Relaxed structures from a DFT study of Fe on Al's site in GaAl7N8 (Cm)

They can include metastable forms and reference structures, such as a clean host or a free molecule. Learned potentials proposed many of the starting structures, and made any amorphous part.

A periodic cell (Al27FeGa4N32, charge -2, atomic moments summing to 2.9 μB), relaxed in r2SCAN:
64
Lattice="-5.0094 -6.2314 -5.3961 5.0094 -6.2314 5.3961 -5.0098 -6.2314 5.3975" pbc="T T T"
Al -5.051 -7.833 -2.685
Fe -2.726 -5.937 -1.854
N -4.406 -9.382 -1.837
Al -2.499 -9.341 -1.803
N -4.716 -6.306 -1.753
Al -2.529 -3.2 -1.791
Ga -5.037 -9.369 -0.001
N -1.919 -9.371 0.011
Al -0.017 -9.364 0.012
N -6.986 -9.345 -0.033
Ga -0.053 -6.26 -0.014
N -1.91 -3.122 0.015
Al -0.01 -3.137 0.009
N -1.942 -6.277 0.125
N -4.38 -10.959 0.897
Al -7.522 -10.912 0.897
Al -2.5 -10.919 0.909
N 0.594 -10.89 0.926
N 0.598 -7.851 0.934
Al -2.522 -7.81 0.911
Al -2.534 -4.711 0.861
N 0.591 -4.66 0.93
N 0.59 -1.609 0.93
N -4.426 -7.796 0.953
N -6.783 -10.749 2.559
N -6.882 -14.135 2.657
N -1.949 -14.067 2.684
Al -5.053 -14.028 2.713
Al -4.969 -10.921 2.693
N -1.915 -10.903 2.696
Al 0.033 -10.946 2.747
Al -5.043 -7.823 2.725
N -1.925 -7.819 2.721
Al -0.032 -7.803 2.701
N -1.932 -4.684 2.703
Al -0.034 -4.693 2.698
N -4.438 -15.603 3.612
Al -2.548 -15.599 3.581
N -4.363 -12.483 3.563
Al -2.448 -12.484 3.608
N -4.408 -9.357 3.619
Al -2.517 -9.37 3.604
N 0.575 -9.331 3.573
N -4.41 -6.254 3.57
Al -2.512 -6.251 3.589
Al 2.468 -6.258 3.606
N 0.562 -6.246 3.597
Al -0.045 -12.498 5.436
N -1.985 -9.378 5.401
Ga -0.039 -9.365 5.409
N 3.039 -6.254 5.404
Ga 4.99 -6.25 5.413
N -1.924 -6.249 5.389
Al -0.018 -6.249 5.402
N -1.955 -12.486 5.45
Al -2.528 -14.05 6.329
N 0.57 -10.955 6.344
Al -2.534 -10.926 6.328
Al -2.515 -7.8 6.344
N 0.597 -7.771 6.316
Al 2.481 -7.817 6.298
N -1.93 -14.032 8.128
N -1.928 -10.946 8.124
Al -0.032 -10.922 8.118

A periodic cell (Al55FeGa8N64, charge -1, atomic moments summing to 3.7 μB), relaxed in r2SCAN:
128
Lattice="-10.0192 -6.2314 0.0014 10.0192 -6.2314 -0.0014 -0.0004 -6.2314 10.7936" pbc="T T T"
Al 0.007 -9.352 0.004
N -1.9 -9.348 0.002
N -6.911 -6.23 0.003
Al -5.005 -6.231 0.006
N 3.105 -6.231 -0.001
Al 5.009 -6.231 -0.001
Ga 10.013 -6.231 0.006
Ga -5.021 -3.123 0.002
Ga 4.997 -3.108 0
Al -2.51 -10.899 0.908
N 0.612 -10.874 0.922
Al 2.512 -10.9 0.919
Al -7.516 -7.794 0.904
N -4.381 -7.755 0.918
Al -2.497 -7.793 0.907
N 0.617 -7.824 0.925
Al 2.515 -7.788 0.91
N 5.614 -7.759 0.918
Al 7.507 -7.798 0.903
N -4.376 -4.708 0.915
Al -2.495 -4.674 0.904
Al 2.511 -4.674 0.908
N 5.614 -4.703 0.919
N 0.613 -4.642 0.924
N 0.604 -1.595 0.916
N 3.167 -10.79 2.642
N -6.879 -7.896 2.63
Al -5.006 -10.906 2.706
N -1.914 -10.887 2.692
Al 0.001 -10.919 2.707
Al 5.011 -10.897 2.696
Al -5.023 -7.792 2.697
N -1.895 -7.793 2.702
Al 0.005 -7.798 2.704
N 3.116 -7.765 2.704
Al 5.017 -7.788 2.706
N 8.099 -7.813 2.687
N -1.898 -4.675 2.701
Al 0.002 -4.677 2.703
N 3.112 -4.696 2.702
Al -0.016 -1.567 2.7
Al -2.459 -12.465 3.596
N 0.432 -12.483 3.598
Fe 2.495 -12.469 3.582
Al -7.497 -9.351 3.587
Al 7.504 -9.35 3.594
N -4.412 -9.348 3.604
Al -2.516 -9.347 3.592
N 0.624 -9.349 3.561
Al 2.528 -9.342 3.589
N 5.614 -9.342 3.607
N -4.386 -6.232 3.562
Al -2.496 -6.235 3.597
N 0.591 -6.236 3.601
Al 2.497 -6.231 3.593
N 5.648 -6.23 3.562
N 0.619 -3.127 3.559
Ga 0.003 -15.573 5.394
N -1.924 -12.463 5.419
Al -0.006 -12.469 5.393
Ga 4.994 -12.459 5.402
Ga 0 -9.352 5.393
N -6.915 -9.344 5.399
Al -5.009 -9.342 5.398
N -1.956 -9.348 5.395
N 3.103 -9.337 5.404
Al 5.01 -9.348 5.398
N 8.067 -9.345 5.395
N -1.902 -6.231 5.4
Al 0.002 -6.231 5.399
N 3.051 -6.226 5.396
Ga 5.011 -6.229 5.392
N 3.088 -12.446 5.512
Al -2.509 -14.018 6.306
N 0.61 -13.991 6.326
Al 2.509 -14.009 6.304
Al -7.508 -10.895 6.304
N -4.402 -10.869 6.324
Al -2.509 -10.908 6.305
N 0.606 -10.936 6.321
Al 2.504 -10.898 6.312
N 5.638 -10.861 6.325
Al 7.521 -10.904 6.303
N -4.384 -7.827 6.324
Al -2.501 -7.788 6.303
N 0.614 -7.754 6.322
Al 2.51 -7.788 6.304
N 5.617 -7.821 6.323
N 0.616 -4.708 6.322
Al -5.012 -14.021 8.101
N -1.9 -14.019 8.101
Al 0.002 -14.02 8.097
N 3.112 -14.032 8.108
Al -10.016 -10.907 8.101
N -6.911 -10.901 8.099
Al -5.011 -10.902 8.1
N -1.902 -10.908 8.1
Al -0.001 -10.907 8.094
N 3.111 -10.888 8.111
Al 5.008 -10.898 8.095
N 8.123 -10.909 8.099
Al -5.011 -7.793 8.095
N -1.899 -7.785 8.099
Al 0 -7.786 8.099
N 3.107 -7.788 8.1
Al -2.488 -15.579 8.996
N 0.589 -15.58 8.995
Al 2.495 -15.577 8.989
Al -7.497 -12.459 9.002
N -4.416 -12.462 8.994
Al -2.512 -12.464 8.992
N 0.625 -12.463 8.954
Al 2.525 -12.461 8.988
N 5.599 -12.461 8.99
Al 7.503 -12.462 8.989
N -4.383 -9.348 8.958
Al -2.49 -9.348 8.994
N 0.588 -9.347 8.989
Al 2.493 -9.345 8.988
N 5.637 -9.343 8.958
N 0.624 -6.231 8.959
N 3.048 -15.573 10.776
N -1.945 -12.466 10.79
Ga 0.007 -12.466 10.791
N 8.053 -12.464 10.791
N 3.046 -9.354 10.774
N -1.902 -9.349 10.793
Al 0.004 -9.347 10.792

A periodic cell (Al55FeGa8N64, charge +1, atomic moments summing to 3.7 μB), relaxed in r2SCAN:
128
Lattice="-10.0192 -6.2314 0.0014 10.0192 -6.2314 -0.0014 -0.0004 -6.2314 10.7936" pbc="T T T"
N -1.9 -9.35 0.005
Al 0.005 -9.344 0.002
Ga -0.004 -6.231 0.002
N 3.111 -6.232 0.003
Al 5.018 -6.231 0.003
N -1.9 -3.113 0.004
Al 0.005 -3.118 0.001
Al -2.493 -10.906 0.906
N 0.625 -10.874 0.925
Al 2.514 -10.907 0.877
Al -7.506 -7.788 0.878
N -4.395 -7.758 0.918
Al -2.497 -7.794 0.904
N 0.616 -7.822 0.925
Al 2.51 -7.784 0.906
N 5.633 -7.756 0.927
Al 7.526 -7.789 0.905
N -4.395 -4.704 0.918
Al -2.498 -4.669 0.903
Al 2.509 -4.679 0.906
N 5.633 -4.706 0.927
N 0.615 -4.64 0.925
N 0.624 -1.589 0.924
N -1.873 -10.912 2.71
Al 0.02 -10.866 2.688
N 3.115 -10.878 2.682
N -6.906 -7.817 2.683
Al -4.982 -7.793 2.692
N -1.899 -7.795 2.701
Al 0.002 -7.785 2.7
N 3.114 -7.779 2.701
Al 5.012 -7.782 2.699
N 8.146 -7.784 2.709
Al -4.981 -4.669 2.692
N -1.9 -4.669 2.701
Al 0.002 -4.678 2.7
N 3.114 -4.685 2.7
Al 5.012 -4.681 2.698
Al 0.02 -1.598 2.688
Al -2.489 -12.463 3.603
N 0.629 -12.464 3.626
Fe 2.517 -12.463 3.604
Al -7.497 -9.375 3.607
N -4.415 -9.35 3.595
Al -2.506 -9.348 3.597
N 0.632 -9.341 3.568
Al 2.523 -9.321 3.606
N 5.604 -9.344 3.594
Al 7.514 -9.347 3.596
N -4.39 -6.231 3.555
Al -2.48 -6.232 3.596
N 0.589 -6.232 3.599
Al 2.494 -6.232 3.596
N 5.642 -6.231 3.561
N 0.632 -3.124 3.568
N -1.89 -12.463 5.399
N 3.022 -12.462 5.428
N -6.91 -9.351 5.4
Al -5.003 -9.353 5.397
N -1.96 -9.345 5.398
Ga -0.009 -9.338 5.403
N 3.109 -9.343 5.399
Al 5.016 -9.34 5.396
N 8.059 -9.349 5.396
Ga -4.986 -6.231 5.388
N -1.909 -6.231 5.399
Al 0.002 -6.231 5.4
N 3.054 -6.231 5.395
Ga 5.006 -6.231 5.396
Ga -0.01 -3.124 5.403
Al 0.003 -12.463 5.456
Al 2.496 -14.06 6.324
Al -2.5 -14.021 6.309
N 0.613 -13.996 6.33
Al -7.513 -10.909 6.307
N -4.391 -10.873 6.319
Al -2.5 -10.905 6.309
N 0.614 -10.929 6.329
Al 2.497 -10.866 6.325
N 5.61 -10.876 6.315
Al 7.516 -10.91 6.304
N -4.409 -7.817 6.315
Al -2.504 -7.784 6.306
N 0.612 -7.755 6.322
Al 2.506 -7.785 6.305
N 5.628 -7.82 6.317
N 0.612 -4.707 6.322
Al -5.005 -14.022 8.098
N -1.898 -14.018 8.101
Al -0.002 -14.022 8.113
N 3.111 -14.026 8.101
Al 5.01 -14.02 8.102
N -6.906 -10.902 8.096
Al -5.005 -10.903 8.098
N -1.898 -10.909 8.101
Al -0.002 -10.904 8.112
N 3.111 -10.9 8.101
Al 5.01 -10.905 8.102
N 8.118 -10.91 8.096
N -1.902 -7.785 8.097
Al 0 -7.787 8.1
N 3.114 -7.793 8.095
Al 0 -4.676 8.1
Al -2.489 -15.581 8.995
N 0.591 -15.58 8.998
Al 2.495 -15.583 8.989
Al -7.497 -12.463 8.987
N -4.417 -12.463 8.992
Al -2.514 -12.463 8.991
N 0.626 -12.463 8.96
Al 2.522 -12.463 8.997
N 5.6 -12.463 8.994
Al 7.504 -12.463 8.989
N -4.384 -9.345 8.955
Al -2.489 -9.345 8.995
N 0.591 -9.345 8.998
Al 2.495 -9.342 8.989
N 5.635 -9.349 8.954
N 0.625 -6.231 8.958
N 3.056 -15.574 10.787
Ga 5.011 -15.572 10.788
N -6.907 -12.463 10.791
Al -4.999 -12.462 10.788
N -1.959 -12.463 10.792
N 8.068 -12.463 10.79
N 3.056 -9.352 10.787
Ga 5.011 -9.353 10.788
Ga -0.003 -6.231 10.788

A periodic cell (Al55FeGa8N64, charge +3, atomic moments summing to 1.8 μB), relaxed in r2SCAN:
128
Lattice="-10.0192 -6.2314 0.0014 10.0192 -6.2314 -0.0014 -0.0004 -6.2314 10.7936" pbc="T T T"
N -1.899 -9.35 0.006
N 3.062 -9.351 0.015
N -1.961 -6.232 0
N 3.113 -6.231 0.003
Al 5.022 -6.231 0.001
N 8.066 -6.232 -0.001
N -1.899 -3.113 0.006
N 3.061 -3.112 0.015
Al 2.485 -10.925 0.831
Al -7.534 -7.77 0.833
Al -2.5 -10.905 0.9
N 0.621 -10.875 0.917
N -4.403 -7.756 0.927
Al -2.491 -7.795 0.9
N 0.613 -7.822 0.923
Al 2.501 -7.78 0.903
N 5.63 -7.757 0.928
Al 7.52 -7.789 0.899
N -4.403 -4.707 0.927
Al -2.491 -4.669 0.9
Al 2.501 -4.682 0.903
N 5.63 -4.706 0.928
N 0.612 -4.641 0.924
N 0.621 -1.588 0.917
N -1.87 -10.915 2.708
Al 0.003 -10.84 2.663
Al -4.907 -7.779 2.709
N -1.897 -7.802 2.7
Al 0.004 -7.779 2.693
N 3.115 -7.801 2.699
Al 5.017 -7.784 2.697
N 8.149 -7.781 2.707
Al -4.907 -4.684 2.709
N -1.897 -4.662 2.7
Al 0.003 -4.685 2.694
N 3.115 -4.662 2.699
Al 5.017 -4.679 2.697
Al 0.003 -1.624 2.663
N 3.091 -11 2.752
N -6.929 -7.694 2.755
Al -2.494 -12.463 3.599
N 0.723 -12.463 3.599
Fe 2.516 -12.463 3.597
Al -7.523 -9.405 3.646
Al -2.501 -9.352 3.597
N -4.421 -9.345 3.599
N 0.63 -9.344 3.566
Al 2.496 -9.29 3.645
N 5.598 -9.35 3.598
Al 7.518 -9.343 3.596
N -4.347 -6.232 3.567
Al -2.436 -6.232 3.599
N 0.594 -6.232 3.601
Al 2.497 -6.232 3.592
N 5.639 -6.232 3.56
N 0.63 -3.12 3.566
N 3.031 -12.464 5.285
N -1.874 -12.463 5.388
N -6.902 -9.355 5.402
Al -4.993 -9.36 5.405
Ga 10.002 -9.361 5.405
N -1.96 -9.349 5.395
Ga -0.017 -9.333 5.406
N 3.116 -9.34 5.402
Al 5.025 -9.334 5.404
N 8.058 -9.346 5.394
Ga -4.894 -6.231 5.394
N -1.904 -6.232 5.405
Al 0.007 -6.231 5.405
N 3.053 -6.232 5.388
Ga 5.007 -6.231 5.397
Al 0.002 -12.463 5.476
Al 2.488 -14.097 6.328
Al -2.498 -14.018 6.309
N 0.623 -13.995 6.321
Al -7.509 -10.919 6.316
N -4.387 -10.877 6.321
Al -2.498 -10.907 6.31
N 0.623 -10.93 6.321
N 5.617 -10.871 6.318
Al 7.534 -10.906 6.312
Al 2.487 -10.829 6.329
N -4.401 -7.823 6.319
Al -2.485 -7.788 6.313
N 0.619 -7.758 6.321
Al 2.511 -7.775 6.315
N 5.633 -7.817 6.32
N 0.619 -4.705 6.321
Al -5 -14.02 8.102
N -1.892 -14.017 8.096
Al 0.001 -14.021 8.117
N 3.118 -14.014 8.085
N -6.902 -10.896 8.1
Al -5 -10.906 8.102
N -1.892 -10.909 8.096
Al 0.001 -10.904 8.117
N 3.117 -10.912 8.085
Al 5.021 -10.904 8.109
N 8.121 -10.908 8.099
Al -4.997 -7.79 8.11
N -1.898 -7.786 8.101
Al 0.001 -7.786 8.101
N 3.117 -7.799 8.099
Al 0.001 -4.677 8.1
Al -2.484 -15.579 8.994
N 0.602 -15.582 8.993
Al 2.501 -15.581 8.99
Al -7.491 -12.463 8.974
N -4.409 -12.463 8.995
Al -2.507 -12.463 8.988
N 0.626 -12.463 8.958
Al 2.517 -12.462 9
N 5.604 -12.462 8.993
Al 7.508 -12.463 8.99
N -4.381 -9.348 8.958
Al -2.484 -9.347 8.995
N 0.602 -9.344 8.994
Al 2.501 -9.345 8.992
N 5.638 -9.346 8.957
N 0.634 -6.231 8.957
Al 0.001 -15.566 10.783
N -6.903 -12.463 10.789
Al -4.992 -12.463 10.783
Ga -0.005 -12.463 10.791
Al 0.001 -9.359 10.784
Ga 5.019 -9.355 10.79
Ga -5 -9.339 10.791
Ga -0.017 -6.231 10.775

A periodic cell (Al55FeGa8N64, charge -2, atomic moments summing to 2.7 μB), relaxed in r2SCAN:
128
Lattice="-10.0192 -6.2314 0.0014 10.0192 -6.2314 -0.0014 -0.0004 -6.2314 10.7936" pbc="T T T"
Ga -0.006 -12.463 0.012
Ga 4.993 -9.358 0.005
Ga -5.026 -9.336 0.006
Al 0.008 -9.35 0.005
Al -5.004 -6.231 0.01
Ga 0.009 -6.231 0.001
N 3.105 -6.232 0.001
Al 5.008 -6.231 -0.002
Al 0.009 -3.113 0.005
Al -2.511 -10.895 0.905
N 0.608 -10.87 0.916
Al 2.511 -10.91 0.929
Al -7.508 -7.785 0.93
N -4.371 -7.753 0.916
Al -2.491 -7.791 0.908
N 0.624 -7.822 0.924
Al 2.524 -7.794 0.915
N 5.615 -7.759 0.916
Al 7.509 -7.799 0.904
N -4.372 -4.71 0.916
Al -2.491 -4.672 0.908
Al 2.525 -4.669 0.916
N 5.615 -4.703 0.916
N 0.624 -4.641 0.924
N 0.609 -1.592 0.916
N 3.178 -10.766 2.616
N -6.84 -7.933 2.616
Al 0.004 -14.018 2.708
Al -4.993 -10.906 2.711
N -1.923 -10.866 2.679
Al 0.002 -10.906 2.707
Al 4.997 -10.907 2.701
Al -5.022 -7.788 2.702
N -1.887 -7.787 2.701
Al 0.01 -7.793 2.704
N 3.123 -7.763 2.709
Al 5.026 -7.789 2.709
N 8.097 -7.83 2.678
N -1.888 -4.677 2.702
Al 0.01 -4.67 2.704
N 3.123 -4.701 2.709
Al -2.4 -12.464 3.597
N 0.262 -12.462 3.612
Fe 2.336 -12.468 3.556
Al 2.536 -9.362 3.584
Al 7.507 -9.354 3.593
Al -7.484 -9.333 3.586
N -4.401 -9.348 3.61
Al -2.513 -9.341 3.594
N 0.629 -9.338 3.56
N 5.618 -9.347 3.608
N -4.37 -6.232 3.561
Al -2.489 -6.232 3.598
N 0.595 -6.231 3.599
Al 2.503 -6.232 3.598
N 5.674 -6.232 3.558
N 0.629 -3.125 3.561
Ga 0.004 -15.569 5.39
Ga -4.993 -12.463 5.384
N -1.938 -12.463 5.445
Al -0.01 -12.462 5.405
Ga 4.973 -12.463 5.386
N -6.91 -9.353 5.404
Ga 0.004 -9.357 5.389
Al 5.014 -9.356 5.396
Al -5.006 -9.339 5.398
N -1.951 -9.349 5.399
N 3.11 -9.343 5.403
N 8.068 -9.347 5.398
N -1.891 -6.232 5.402
Al 0.013 -6.231 5.399
N 3.062 -6.232 5.399
N 3.092 -12.463 5.526
Al -2.512 -14.021 6.311
N 0.609 -13.992 6.332
Al 2.51 -14.009 6.292
Al -7.506 -10.9 6.3
N -4.404 -10.868 6.327
Al -2.512 -10.905 6.311
N 0.609 -10.934 6.332
Al 2.51 -10.917 6.292
N 5.639 -10.868 6.324
Al 7.519 -10.908 6.3
N -4.38 -7.826 6.325
Al -2.5 -7.788 6.301
N 0.617 -7.758 6.322
Al 2.514 -7.795 6.298
N 5.615 -7.826 6.325
N 0.617 -4.705 6.322
N -1.9 -14.02 8.106
Al 0.002 -14.02 8.099
N 3.109 -14.039 8.109
Al -10.014 -10.907 8.1
N -6.909 -10.907 8.097
Al -5.01 -10.902 8.101
N -1.9 -10.906 8.106
Al 0.002 -10.906 8.099
N 3.109 -10.888 8.11
Al 5.004 -10.903 8.09
N 8.124 -10.91 8.098
Al -5.016 -7.792 8.091
N -1.895 -7.786 8.1
Al 0.005 -7.787 8.099
N 3.111 -7.789 8.096
Al 5.009 -7.793 8.099
Al -2.492 -15.579 8.996
N 0.587 -15.579 8.995
Al 2.494 -15.582 8.986
Al -7.499 -12.463 9.001
N -4.417 -12.463 8.994
Al -2.513 -12.463 8.993
N 0.63 -12.463 8.956
Al 2.531 -12.463 8.985
N 5.6 -12.463 8.99
Al 7.504 -12.463 8.988
N -4.385 -9.346 8.959
Al -2.492 -9.347 8.996
N 0.587 -9.347 8.995
Al 2.494 -9.345 8.986
N 5.634 -9.349 8.958
N 0.623 -6.232 8.96
N -1.9 -15.576 10.79
N 3.045 -15.576 10.771
N -6.908 -12.463 10.789
N -1.944 -12.463 10.79
N 8.052 -12.463 10.789
N 3.045 -9.351 10.77
N -1.899 -9.35 10.79

A periodic cell (Al55FeGa8N64, atomic moments summing to 4.5 μB), relaxed in r2SCAN:
128
Lattice="-10.0192 -6.2314 0.0014 10.0192 -6.2314 -0.0014 -0.0004 -6.2314 10.7936" pbc="T T T"
N -1.9 -9.349 0.003
Al 0.006 -9.345 -0.001
Ga 5.005 -9.349 0
Al -5.002 -6.231 0.002
N 3.104 -6.232 0.003
Al 5.011 -6.231 0
N 8.061 -6.232 -0.002
Ga 10.014 -6.231 0.001
N -1.9 -3.115 0.003
Al 0.006 -3.116 -0.001
Ga 5.005 -3.113 0
Al -2.508 -10.902 0.905
N 0.613 -10.87 0.923
Al 2.506 -10.908 0.898
Al -7.513 -7.788 0.898
N -4.388 -7.755 0.922
Al -2.497 -7.793 0.903
N 0.616 -7.822 0.924
Al 2.511 -7.788 0.908
N 5.619 -7.757 0.923
Al 7.511 -7.793 0.903
N -4.387 -4.707 0.921
Al -2.497 -4.671 0.903
Al 2.511 -4.675 0.907
N 5.619 -4.705 0.922
N 0.616 -4.64 0.924
N 0.612 -1.591 0.923
Al -5.005 -10.908 2.705
N -1.901 -10.896 2.696
Al -0.003 -10.898 2.699
N 3.137 -10.853 2.669
N -6.883 -7.842 2.67
Al -4.994 -7.793 2.7
N -1.898 -7.795 2.701
Al 0.003 -7.788 2.702
N 3.113 -7.779 2.703
Al 5.014 -7.786 2.704
N 8.117 -7.8 2.695
Al -4.993 -4.67 2.699
N -1.898 -4.669 2.701
Al 0.003 -4.674 2.702
N 3.113 -4.684 2.703
Al -0.005 -1.566 2.699
Al -2.474 -12.463 3.598
N 0.533 -12.464 3.602
Fe 2.503 -12.463 3.589
Al -7.497 -9.359 3.599
N -4.413 -9.348 3.601
Al -2.513 -9.349 3.596
N 0.625 -9.345 3.56
Al 2.521 -9.336 3.598
N 5.606 -9.345 3.6
Al 7.507 -9.347 3.594
N -4.38 -6.231 3.561
Al -2.482 -6.232 3.598
N 0.594 -6.231 3.599
Al 2.499 -6.232 3.593
N 5.646 -6.231 3.56
N 0.625 -3.118 3.56
N -1.911 -12.463 5.41
Al -0.007 -12.463 5.409
N -6.914 -9.351 5.403
Al -5.006 -9.346 5.399
N -1.955 -9.349 5.397
Ga -0.003 -9.348 5.396
N 3.105 -9.343 5.401
Al 5.013 -9.347 5.398
N 8.064 -9.346 5.395
Ga 10.016 -9.345 5.395
Ga -5 -6.231 5.402
N -1.902 -6.232 5.403
Al 0.006 -6.231 5.4
N 3.055 -6.232 5.395
Ga 5.01 -6.231 5.393
N 3.074 -12.462 5.454
Al -2.508 -14.019 6.307
N 0.614 -13.988 6.324
Al 2.506 -14.031 6.31
Al -7.512 -10.906 6.306
N -4.401 -10.871 6.323
Al -2.508 -10.907 6.306
N 0.613 -10.937 6.323
Al 2.506 -10.893 6.311
N 5.627 -10.869 6.321
Al 7.519 -10.906 6.304
N -4.392 -7.824 6.322
Al -2.5 -7.789 6.306
N 0.612 -7.758 6.321
Al 2.507 -7.788 6.304
N 5.618 -7.821 6.321
N 0.613 -4.704 6.321
N -1.899 -14.018 8.1
Al 0.001 -14.018 8.102
N 3.111 -14.03 8.101
N -6.908 -10.901 8.099
Al -5.007 -10.901 8.102
N -1.898 -10.909 8.099
Al 0.001 -10.907 8.101
N 3.11 -10.896 8.101
Al 5.01 -10.902 8.098
N 8.122 -10.91 8.098
Al -5.009 -7.792 8.099
N -1.897 -7.785 8.1
Al 0.002 -7.786 8.1
N 3.111 -7.794 8.098
Al 5.012 -7.793 8.1
Al 0.002 -4.677 8.1
Al -2.488 -15.579 8.995
N 0.592 -15.579 8.992
Al 2.496 -15.579 8.991
Al -7.497 -12.463 8.991
N -4.419 -12.463 8.994
Al -2.514 -12.463 8.991
N 0.628 -12.463 8.956
Al 2.526 -12.463 8.992
N 5.6 -12.463 8.992
Al 7.504 -12.463 8.991
N -4.383 -9.346 8.96
Al -2.488 -9.347 8.995
N 0.592 -9.346 8.992
Al 2.496 -9.347 8.99
N 5.636 -9.348 8.958
N 0.626 -6.231 8.96
N 3.051 -15.579 10.787
N -6.911 -12.463 10.792
N -1.951 -12.463 10.791
Ga 0.001 -12.462 10.792
N 3.05 -9.347 10.786

A periodic cell (Al55FeGa8N64, charge +2, atomic moments summing to 2.8 μB), relaxed in r2SCAN:
128
Lattice="-10.0192 -6.2314 0.0014 10.0192 -6.2314 -0.0014 -0.0004 -6.2314 10.7936" pbc="T T T"
N -1.895 -9.352 0.006
N 3.062 -9.355 0.011
Ga -0.001 -6.232 0.002
N 3.113 -6.235 0.011
Al 5.021 -6.232 0.003
N 8.067 -6.232 -0.002
N -1.897 -3.113 0.006
N 3.062 -3.118 0.002
Al 2.498 -10.932 0.848
Al -7.518 -7.779 0.842
Al -2.496 -10.905 0.904
N 0.623 -10.879 0.923
N -4.389 -7.755 0.916
Al -2.489 -7.795 0.899
N 0.615 -7.824 0.926
Al 2.505 -7.788 0.907
N 5.632 -7.758 0.928
Al 7.524 -7.789 0.903
N -4.394 -4.71 0.92
Al -2.49 -4.67 0.901
Al 2.506 -4.679 0.903
N 5.632 -4.706 0.926
N 0.615 -4.64 0.925
N 0.624 -1.587 0.918
N 3.108 -10.977 2.703
N -1.873 -10.913 2.71
Al 0.011 -10.861 2.679
Al -4.942 -7.781 2.689
N -1.897 -7.799 2.701
Al 0.004 -7.784 2.698
N 3.114 -7.806 2.704
Al 5.015 -7.788 2.698
N 8.149 -7.782 2.709
N -6.91 -7.731 2.679
Al -4.935 -4.69 2.697
N -1.898 -4.665 2.701
Al 0.004 -4.68 2.697
N 3.114 -4.666 2.701
Al 5.014 -4.678 2.696
Al 0.016 -1.602 2.675
Al -2.492 -12.463 3.603
N 0.677 -12.462 3.633
Fe 2.527 -12.475 3.615
Al -7.511 -9.375 3.623
N 5.596 -9.354 3.594
N -4.424 -9.343 3.593
Al -2.506 -9.349 3.596
N 0.629 -9.347 3.568
Al 2.504 -9.322 3.635
Al 7.515 -9.345 3.595
N -4.367 -6.236 3.566
Al -2.457 -6.233 3.6
N 0.593 -6.232 3.6
Al 2.496 -6.233 3.592
N 5.638 -6.233 3.558
N 0.631 -3.117 3.565
N -1.884 -12.461 5.395
N 3.012 -12.444 5.387
Al -5.002 -9.351 5.4
Ga 10.006 -9.354 5.403
N -6.911 -9.34 5.398
N -1.965 -9.345 5.395
Ga -0.016 -9.336 5.407
N 3.11 -9.347 5.404
Al 5.018 -9.34 5.402
N 8.057 -9.347 5.394
Ga -4.956 -6.229 5.396
N -1.905 -6.231 5.403
Al 0.005 -6.229 5.403
N 3.052 -6.229 5.389
Ga 5.006 -6.23 5.396
Al 0.004 -12.458 5.469
Al 2.488 -14.065 6.332
Al -2.499 -14.018 6.309
N 0.614 -13.995 6.33
Al -7.51 -10.907 6.307
N -4.392 -10.871 6.316
Al -2.501 -10.905 6.309
N 0.612 -10.923 6.333
Al 2.486 -10.851 6.341
N 5.615 -10.873 6.318
Al 7.525 -10.908 6.308
N -4.407 -7.818 6.318
Al -2.497 -7.784 6.309
N 0.616 -7.755 6.321
Al 2.509 -7.78 6.309
N 5.629 -7.819 6.315
N 0.617 -4.703 6.319
Al -5.002 -14.022 8.098
N -1.894 -14.017 8.098
Al 0 -14.022 8.118
N 3.115 -14.018 8.1
Al 5.016 -14.021 8.107
Al -10.017 -10.907 8.1
N -6.904 -10.895 8.094
Al -5.002 -10.903 8.097
N -1.896 -10.907 8.098
Al -0.001 -10.902 8.119
N 3.115 -10.904 8.104
Al 5.016 -10.903 8.108
N 8.121 -10.909 8.097
N -1.9 -7.785 8.098
Al 0.001 -7.785 8.1
N 3.116 -7.797 8.094
Al -2.483 -15.579 8.995
N 0.6 -15.583 8.997
Al 2.501 -15.581 8.993
Al -7.491 -12.462 8.972
N -4.41 -12.462 8.987
Al -2.508 -12.463 8.989
N 0.627 -12.462 8.962
Al 2.519 -12.461 9.006
N 5.604 -12.462 8.995
Al 7.508 -12.462 8.989
N -4.381 -9.346 8.957
Al -2.484 -9.345 8.996
N 0.598 -9.341 8.996
Al 2.5 -9.344 8.991
N 5.641 -9.347 8.954
N 0.633 -6.23 8.954
Al 0.006 -15.575 10.79
N -6.9 -12.467 10.776
Al -4.991 -12.465 10.778
N -1.955 -12.463 10.792
Al 0.005 -9.353 10.789
Ga 5.018 -9.353 10.787
Ga -5 -9.343 10.791
Ga -0.009 -6.232 10.778
